Relaxed structures: amorphous W40Ti32Zr28

A learned potential made each cell by melting and quenching, and DFT then relaxed it at 0 K.

A cell of the glass, with its volume free (32 Ti, 40 W and 28 Zr atoms), relaxed in r2SCAN:
100
Lattice="12.2442 0 0 0 12.2442 0 0 0 12.2442" pbc="T T T"
Zr 3.98 12.093 0.021
Zr 9.158 0.113 0.273
Zr 11.127 2.813 0.326
Ti 6.321 4.57 0.354
W 10.267 7.253 0.414
W 12.106 0.078 0.608
Ti 5.569 7.506 0.812
W 1.302 9.915 0.783
W 10.769 9.87 0.773
Ti 6.424 1.557 0.884
Zr 2.506 7.145 0.997
W 8.324 8.916 0.994
W 3.939 2.745 1.27
Zr 6.553 11.001 1.365
W 3.993 9.738 1.591
W 1.589 4.345 1.662
Zr 8.683 3.057 1.897
Ti 0.034 7.835 2.048
Ti 2.16 12.008 2.122
W 4.387 5.262 2.197
Zr 11.259 5.174 2.403
Zr 7.829 6.055 2.413
W 10.549 0.545 2.676
Ti 0.58 2.023 2.698
Ti 4.764 0.476 2.801
Ti 5.947 3.208 3.063
W 8.975 10.775 3.182
Zr 12.058 10.666 3.309
W 7.695 0.905 3.358
W 4.314 7.724 3.367
Ti 9.833 8.244 3.431
Zr 6.787 8.831 3.401
Ti 2.019 9.098 3.546
Zr 3.128 3.087 4.038
Zr 2.027 6.078 3.99
W 4.185 10.411 4.222
Zr 10.211 2.763 4.506
Ti 2.525 0.28 4.706
Ti 10.106 5.871 4.783
W 6.59 11.296 4.837
Zr 5.227 5.597 4.896
W 12.201 7.903 4.961
W 12.226 0.836 5.104
W 5.021 1.406 5.102
Zr 7.694 3.741 5.104
W 7.74 7.04 5.331
Zr 0.447 3.761 5.35
W 10.931 10 5.739
W 8.32 9.549 5.833
Zr 9.469 0.032 5.88
W 1.297 10.521 5.947
Ti 5.783 8.77 6.183
Zr 2.804 8.148 6.287
Ti 7.096 1.132 6.459
W 2.724 4.702 6.714
Ti 5.178 3.414 6.835
Zr 4.219 11.444 6.923
Ti 0.42 6.248 6.965
Zr 2.276 1.83 7.054
Ti 9.942 7.475 7.146
Ti 10.214 4.738 7.182
Ti 7.409 5.474 7.224
Ti 11.024 2.172 7.383
Ti 4.669 6.347 7.62
W 8.348 3.026 7.925
Zr 12.204 11.897 7.923
W 12.169 8.725 8.041
W 9.694 10.026 8.139
Ti 6.976 10.873 8.135
Ti 7.365 8.081 8.606
W 4.688 8.908 8.613
Ti 5.957 1.5 8.795
Zr 2.131 10.026 8.837
Ti 0.722 3.926 8.877
Ti 3.491 3.813 9.039
Zr 9.28 0.464 9.146
Zr 2.147 6.797 9.324
W 8.893 5.696 9.39
W 11.454 6.256 9.4
W 2.72 1.242 9.597
Zr 6.27 4.544 9.645
W 10.469 3.525 9.765
Ti 4.555 11.447 9.751
W 11.903 1.373 10.14
W 10.001 8.237 10.151
Ti 5.158 6.988 10.365
Ti 11.395 10.635 10.403
Ti 8.472 10.143 10.649
W 6.814 0.082 10.866
W 4.842 2.328 11.045
Zr 8.08 2.667 10.972
Ti 6.049 9.433 11.021
W 1.516 11.651 10.965
W 0.463 8.323 11.194
W 3.424 9.047 11.282
W 7.703 7.038 11.446
Zr 3.476 4.953 11.645
Ti 0.226 5.483 11.808
Zr 1.711 2.354 11.889
W 9.377 4.978 12.049

A cell of the glass, with its volume free (32 Ti, 40 W and 28 Zr atoms), relaxed in r2SCAN:
100
Lattice="12.26 0 0 0 12.26 0 0 0 12.26" pbc="T T T"
Ti 0.964 2.989 0.067
W 8.553 3.685 0.139
Ti 5.241 11.293 0.051
Ti 9.914 11.466 0.112
W 3.615 8.578 0.198
W 11.558 7.285 0.385
Zr 3.237 1.148 0.45
W 7.169 6.047 0.748
Ti 11.823 9.876 0.883
Ti 2.262 10.774 0.927
Ti 6.139 8.7 1.15
W 9.125 8.662 1.054
Ti 3.396 3.793 1.562
Zr 0.032 0.505 1.673
W 4.567 6.234 1.734
W 1.553 7.958 1.758
W 7.639 10.99 1.785
Zr 8.931 1.384 1.985
W 11.02 3.204 1.963
Ti 0.293 5.387 2.059
Zr 9.551 5.773 2.318
Zr 5.678 0.887 2.429
W 4.429 10.738 2.549
Zr 6.344 3.935 2.578
W 10.477 10.853 2.842
W 11.286 8.008 2.975
W 1.005 10.057 3.23
Ti 2.688 0.281 3.389
W 2.392 5.468 3.37
Zr 6.868 7.038 3.444
Zr 3.795 8.394 3.547
Zr 1.253 2.819 3.572
W 8.856 8.985 3.652
W 6.563 10.402 4.004
Ti 8.971 3.32 4.066
Ti 11.012 1.705 4.229
W 11.659 4.86 4.485
Ti 4.602 5.719 4.506
Zr 8.844 12.031 4.634
Ti 1.088 7.325 4.691
W 0.484 12.145 4.723
W 6.641 1.596 4.95
Zr 4.006 2.705 5.02
Ti 10.126 7.117 5.269
Ti 4.816 11.994 5.285
W 6.843 4.1 5.364
Zr 11.528 9.608 5.541
Zr 2.55 10.417 5.68
Ti 5.823 8.965 5.895
Ti 1.982 4.643 6.096
Ti 7.293 6.576 6.133
W 9.523 4.788 6.223
Ti 8.714 9.354 6.392
W 11.608 3.179 6.514
Ti 3.574 7.289 6.545
Ti 10.908 0 6.634
Ti 1.474 1.606 6.659
Zr 8.871 2.05 6.918
W 4.796 4.83 6.941
Zr 7.067 11.674 6.991
Zr 11.947 6.071 7.244
W 5.804 2.131 7.495
Zr 1.44 8.489 7.774
Ti 3.814 0.326 7.866
Ti 7.462 4.455 7.927
Ti 4.561 9.822 7.988
W 3.21 2.964 8.137
W 10.965 9.12 8.27
Zr 0.741 11.332 8.301
Zr 9.111 6.972 8.463
W 11.426 1.57 8.6
Zr 5.841 7.034 8.635
Ti 2.782 5.581 8.774
W 7.552 9.472 8.785
Ti 0.769 3.735 9.179
Zr 9.523 11.598 9.235
Zr 10.074 4.106 9.28
Ti 5.252 4.174 9.507
W 6.115 11.725 9.582
W 1.788 1.35 9.827
Zr 7.676 2.148 9.763
Ti 3.266 7.868 9.806
Zr 12.071 6.601 9.89
W 4.734 1.531 10.23
Zr 3.185 11.072 10.299
W 7.453 5.127 10.463
W 5.373 9.202 10.594
W 10.168 9.049 10.735
Zr 0.958 9.053 10.919
W 3.165 3.569 10.986
Ti 7.536 7.805 10.977
W 0.286 11.898 11.172
Zr 10.647 1.815 11.337
W 4.971 6.352 11.427
Ti 9.478 6.31 11.503
W 7.697 10.342 11.46
Ti 7.27 0.816 11.966
W 11.27 4.625 12.008
Zr 2.001 5.936 11.96
W 5.775 3.399 12.08

A cell of the glass, with its volume free (32 Ti, 40 W and 28 Zr atoms), relaxed in r2SCAN:
100
Lattice="12.2756 0 0 0 12.2756 0 0 0 12.2756" pbc="T T T"
Ti 8.147 10.542 0.278
Ti 5.781 12.253 0.334
Ti 10.527 9.254 0.374
Ti 0.651 3.196 0.716
Ti 10.041 5.219 0.662
Zr 0.783 6.977 0.819
W 8.191 0.891 0.986
Zr 5.722 9.076 1.317
W 7.862 3.403 1.405
Zr 3.397 2.137 1.456
W 2.381 9.352 1.613
Ti 1.039 0.023 1.767
Ti 5.338 4.745 1.839
W 7.764 6.31 1.841
Ti 3.802 6.984 1.819
Zr 10.654 2.286 2.064
Ti 3.982 11.543 2.238
W 9.924 11.573 2.243
W 2.337 4.89 2.506
Ti 10.511 7.208 2.541
W 8.582 9.056 2.469
Zr 11.858 9.678 2.667
W 11.94 4.955 2.811
W 7.082 11.28 2.808
Zr 5.875 1.507 3.088
W 1.035 2.658 3.328
W 9.301 4.846 3.353
Ti 1.361 7.417 3.722
W 4.093 8.882 3.655
W 8.745 1.282 3.809
Ti 6.817 4.14 3.926
Ti 1.819 10.526 3.95
W 2.746 0.787 4.041
Ti 6.553 6.904 4.028
Ti 3.849 6.141 4.406
Zr 11.778 0.343 4.455
Zr 3.863 3.384 4.55
W 9.431 10.751 4.758
Ti 4.531 11.156 4.845
W 9.163 7.885 4.897
Ti 6.93 9.555 4.854
W 1.305 4.92 5.117
W 11.258 6.359 5.129
Zr 10.804 3.356 5.26
Ti 11.985 9.276 5.426
W 7.027 12.157 5.471
W 1.57 2.373 5.929
W 7.461 2.547 5.881
Ti 8.383 5.206 5.971
W 4.994 8.042 5.979
Zr 2.546 8.813 6.298
W 9.428 0.88 6.412
Zr 4.66 1.3 6.636
Zr 5.68 5.116 6.616
Zr 1.805 11.776 6.654
W 7.389 7.704 6.875
Ti 2.932 6.051 7.004
W 0.393 7.089 7.126
W 11.133 11.227 7.168
W 10.35 8.724 7.31
Ti 11.81 1.55 7.415
Zr 5.628 10.591 7.527
Ti 8.455 10.666 7.471
W 3.384 3.615 7.639
Ti 9.987 6.215 7.637
Zr 0.324 4.393 7.897
W 7.212 0.841 8.09
Zr 9.265 3.288 8.371
W 2.024 1.565 8.547
Ti 0.627 9.384 8.485
Zr 4.852 7.712 8.732
Ti 6.26 3.236 8.774
W 7.327 6.036 8.995
W 9.82 0.573 9.16
W 8.481 8.438 9.196
Zr 3.071 10.69 9.298
Ti 1.965 6.589 9.42
W 0.282 11.948 9.387
W 4.668 5.152 9.64
Ti 10.405 10.233 9.836
Zr 4.813 0.886 9.858
Ti 11.939 2.264 10.097
Ti 2.434 3.582 10.103
Zr 11.416 7.548 10.091
Ti 7.834 11.406 10.127
W 9.586 5.528 10.191
Zr 5.839 9.648 10.62
W 7.516 1.684 10.775
Zr 12.242 4.947 10.955
W 7.471 4.565 11.282
Zr 1.947 0.934 11.377
Zr 3.261 8.12 11.4
Ti 9.654 2.907 11.505
Zr 0.797 10.033 11.531
W 5.645 6.456 11.697
Ti 5.466 3.069 11.794
Zr 8.235 7.618 11.795
Zr 10.727 0.092 11.868
W 3.528 11.001 12.021
Zr 3.171 4.94 12.16

A cell of the glass, with its volume free (32 Ti, 40 W and 28 Zr atoms), relaxed in r2SCAN:
100
Lattice="12.27 0 0 0 12.27 0 0 0 12.27" pbc="T T T"
Ti 10.006 6.974 0.082
W 9.783 9.718 0.202
Ti 5.725 3.003 0.499
Ti 1.112 3.806 0.543
Ti 7.498 7.44 0.641
W 3.761 4.72 0.719
W 6.786 9.914 0.91
Ti 8.553 4.456 1.069
Ti 4.642 7.657 1.146
Zr 10.522 2.352 1.208
Zr 5.821 0.331 1.286
W 0.785 1.222 1.336
W 11.245 5.218 1.623
W 2.227 9.123 1.728
Ti 8.945 11.945 1.693
Ti 2.778 11.984 1.667
W 6.25 5.34 1.755
Ti 11.608 7.927 2.158
W 2.997 2.701 2.283
Zr 1.842 6.19 2.325
W 4.68 10.246 2.509
Zr 12.031 10.896 2.511
W 8.951 9.195 2.65
Zr 9.101 6.619 3.086
Zr 7.731 2.057 3.156
W 0.256 3.318 3.171
Ti 6.301 8.009 3.281
W 5.202 3.313 3.419
W 4.393 5.746 3.527
W 6.996 10.929 3.466
W 9.851 4.05 3.715
W 3.59 8.194 3.855
W 1.571 0.873 3.964
W 2.499 10.666 4.082
Zr 4.7 0.523 4.171
Zr 10.81 1.292 4.162
W 11.851 5.912 4.192
Ti 0.929 8.453 4.316
W 9.639 11.091 4.303
Ti 2.212 3.941 4.605
Zr 7.108 5.183 4.641
Ti 10.686 8.596 4.953
Ti 0.015 11.246 5.495
W 2.428 6.279 5.582
Zr 7.906 8.755 5.552
Zr 7.583 0.069 5.808
Zr 5.207 10.101 5.766
W 8.767 2.992 5.873
W 5.206 7.228 5.881
W 6.229 2.599 6.038
Ti 11.54 3.842 6.03
Ti 4.626 4.645 6.065
Ti 3.551 2.224 6.198
W 0.849 1.755 6.295
Ti 9.546 5.866 6.286
W 12.182 6.767 6.568
Zr 2.562 8.784 6.589
Zr 2.575 11.78 6.669
W 9.854 10.858 6.877
W 10.377 1.212 7.066
W 1.999 4.28 7.39
W 12.053 9.308 7.36
W 5.226 0.516 7.515
Ti 6.973 4.777 7.658
W 9.527 8.315 7.766
Ti 4.062 6.03 8.24
Ti 6.755 7.604 8.175
Ti 7.597 1.583 8.325
Ti 9.567 3.662 8.314
Ti 0.046 0.017 8.516
Zr 7.186 10.605 8.468
W 12.185 2.719 8.632
W 11.706 5.266 8.58
Ti 1.624 6.985 8.682
W 4.266 8.459 8.744
Zr 2.615 1.422 8.944
Zr 4.932 3.266 9.039
W 4.185 10.922 8.964
Zr 1.647 9.919 9.378
Zr 10.354 10.591 9.635
Zr 8.703 6.054 9.712
Ti 9.9 1.294 9.886
Zr 11.327 7.687 9.851
Zr 2.05 4.396 10.228
Ti 8.353 8.627 10.39
Zr 5.725 0.519 10.576
Zr 7.668 3.563 10.649
Ti 5.793 9.042 10.75
Zr 5.673 5.971 10.949
W 0.385 1.779 11.007
Zr 10.917 4.167 11.02
Zr 2.911 7.375 11.306
W 8.079 11.29 11.251
Ti 1.724 11.885 11.339
Ti 3.177 1.957 11.929
W 0.47 6.336 11.999
Ti 3.915 10.349 11.95
Ti 10.986 12.102 11.998
Zr 0.33 9.338 12.058
W 8.13 1.469 12.246

A cell of the glass, with its volume free (32 Ti, 40 W and 28 Zr atoms), relaxed in r2SCAN:
100
Lattice="12.2334 0 0 0 12.2334 0 0 0 12.2334" pbc="T T T"
Ti 6.659 0.456 0.083
Zr 5.354 2.84 0.174
Zr 0.002 5.216 0.223
Zr 9.212 11.785 0.325
Zr 5.958 10.05 0.688
Ti 12.093 10.727 0.924
Ti 11.406 1.658 1.183
Zr 3.741 7.855 1.192
W 4.407 0.142 1.31
Ti 1.885 0.516 1.279
W 0.922 8.361 1.257
W 9.941 3.802 1.547
Ti 9.05 6.518 1.726
W 6.34 7.246 1.761
W 10.015 9.173 1.894
W 7.389 4.302 2
W 2.095 5.715 2.125
Ti 8.498 1.663 2.273
Ti 4.858 5.144 2.512
W 2.329 10.313 2.463
Ti 11.708 6.696 2.617
Zr 3.123 2.809 2.762
W 5.756 2.044 2.916
Zr 7.317 11.56 2.923
Ti 10.516 11.853 2.962
Zr 0.259 3.766 3.159
W 7.708 8.664 3.278
Zr 4.831 9.717 3.532
Ti 12.095 9.425 3.678
Ti 2.357 7.802 3.818
Zr 0.946 0.637 3.906
W 9.864 4.948 3.933
W 3.834 12.219 3.937
W 7.398 5.953 4.104
W 10.613 1.928 4.251
W 10.006 7.43 4.424
Ti 5.231 7.363 4.561
Ti 7.976 2.966 4.671
Ti 3.024 5.1 4.661
W 9.47 10.032 4.696
W 5.529 4.002 4.801
W 1.989 10.128 5.021
W 8.828 0.314 5.268
W 6.042 0.987 5.38
Zr 0.499 6.198 5.484
W 3.58 2.014 5.596
Zr 6.827 10.399 5.717
W 11.531 11.382 5.695
W 1.085 3.007 5.755
W 10.709 3.807 6.038
Ti 8.242 4.967 6.547
Zr 8.28 7.979 6.482
Ti 11.247 8.803 6.476
W 1.7 0.06 6.604
W 3.245 7.661 6.677
Zr 5.729 5.974 6.815
Zr 4.057 10.827 6.779
Ti 6.067 3.042 7.291
Zr 3.098 4.373 7.303
Ti 10.523 6.268 7.262
Zr 11.257 1.421 7.412
Ti 1.331 9.516 7.428
Ti 8.511 1.906 7.461
Ti 9.297 10.969 7.534
W 6.676 0.026 7.752
Ti 0.137 4.265 7.947
W 4.193 1.186 8.07
Zr 5.868 8.801 8.161
W 1.336 6.867 8.301
Ti 11.72 11.203 8.547
Ti 1.673 2.04 8.691
Ti 9.29 4.141 8.963
Ti 10.269 8.514 9.101
W 2.259 11.519 9.129
Zr 4.342 6.307 9.316
Zr 7.903 6.785 9.34
W 3.196 8.975 9.275
W 6.602 4.365 9.553
W 9.429 0.569 9.736
Ti 6.606 1.639 9.756
W 4.16 3.237 9.768
W 1.794 4.763 9.919
Ti 11.533 6.139 9.88
Zr 7.736 10.462 9.971
Zr 5.042 11.203 10.028
Ti 0.475 9.373 10.283
Zr 11.293 2.884 10.39
W 3.536 0.945 10.933
W 10.37 10.214 10.929
Zr 0.243 0.231 10.978
W 5.296 8.308 10.956
Ti 1.871 7.254 11.102
W 9.354 5.468 11.478
Zr 8.479 2.73 11.621
Zr 1.834 2.849 11.943
Ti 6.708 5.784 11.851
Zr 2.708 10.362 11.86
Zr 3.781 5.25 12.027
W 10.886 7.78 11.988
Ti 8.167 8.35 12.103

A cell of the glass, with its volume free (32 Ti, 40 W and 28 Zr atoms), relaxed in r2SCAN:
100
Lattice="12.2639 0 0 0 12.2639 0 0 0 12.2639" pbc="T T T"
W 6.555 1.66 0.012
W 0.945 2.771 0.045
Zr 1.986 12.12 0.159
Zr 10.189 7.702 0.275
Ti 12.208 5.567 0.41
Ti 5.946 9.117 0.444
W 7.198 6.55 0.587
Zr 0.701 9.212 0.736
W 4.989 11.887 0.83
W 11.438 0.597 0.87
W 4.728 5.989 0.886
Ti 9.549 4.97 0.997
Zr 3.737 2.488 1.09
Ti 6.506 3.998 1.531
Zr 8.066 11.581 1.451
Zr 8.824 2.193 1.639
Ti 3.529 9.843 1.758
Ti 10.582 10.458 1.874
W 11.487 3.162 2.016
W 1.712 4.171 2.296
Ti 8.276 8.659 2.3
Zr 2.164 7.054 2.49
W 5.957 1.322 2.69
W 1.222 1.355 2.667
Zr 5.398 7.694 3.02
Ti 11.124 8.301 2.984
W 3.49 0.065 3.088
Zr 8.079 5.945 3.247
Ti 4.331 4.961 3.341
Ti 11.598 5.576 3.368
Zr 6.086 10.59 3.387
Zr 0.959 10.692 3.368
Ti 10.6 0.696 3.551
W 9.583 3.566 3.886
W 9.064 10.434 4.237
W 7.927 0.743 4.33
Ti 3.236 2.631 4.269
W 3.386 9.876 4.525
W 0.29 2.982 4.593
Zr 6.602 3.337 4.726
W 1.827 5.141 4.743
Ti 0.656 7.682 5.034
W 7.654 8.305 5.066
W 3.563 7.217 5.198
W 10.149 7.633 5.219
Ti 0.001 0.328 5.433
W 11.391 10.051 5.424
Zr 5.194 0.337 5.469
W 6.176 6.188 5.558
W 8.686 5.055 5.801
W 5.405 9.1 5.858
Zr 2.499 0.418 6.023
W 4.181 4.616 6.192
Zr 10.338 2.489 6.265
Ti 7.234 10.995 6.328
Ti 9.618 12.156 6.346
Zr 11.559 5.252 6.563
Zr 1.6 9.765 6.755
Ti 7.566 1.716 7.092
Ti 1.723 3.481 7.054
W 2.045 6.354 7.106
Ti 9.4 9.561 7.085
Zr 8.701 6.924 7.641
W 0.417 1.412 7.845
Ti 4.909 7.021 7.762
Zr 3.987 10.412 7.816
Zr 4.395 2.244 7.965
Zr 11.887 7.966 7.991
Zr 6.511 4.561 8.104
Zr 11.517 11.181 8.318
W 9.162 4.103 8.464
Ti 5.853 12.09 8.541
W 3.586 4.943 8.876
Ti 9.83 1.571 8.957
Zr 6.631 9.183 8.958
W 8.585 11.399 8.99
W 11.665 3.461 9.131
Ti 2.338 12.24 9.226
Zr 2.779 7.864 9.312
W 0.949 5.453 9.362
W 7.101 1.767 9.657
W 9.849 8.795 9.671
Ti 2.273 2.708 10.045
W 1.158 9.965 10.133
Ti 10.615 5.801 10.16
Zr 7.9 6.499 10.301
Ti 12.144 0.883 10.502
W 4.455 0.95 10.737
W 5.178 7.02 10.785
Zr 5.267 3.936 10.904
W 0.385 7.597 10.907
Ti 4.068 10.381 10.893
Ti 6.696 11.485 10.98
Ti 8.216 3.599 11.131
Ti 11.068 10.624 11.315
Ti 9.245 0.61 11.407
Ti 8.319 9.501 11.426
W 10.699 3.067 11.585
Zr 2.582 5.337 11.712
W 3.209 8.145 12.079
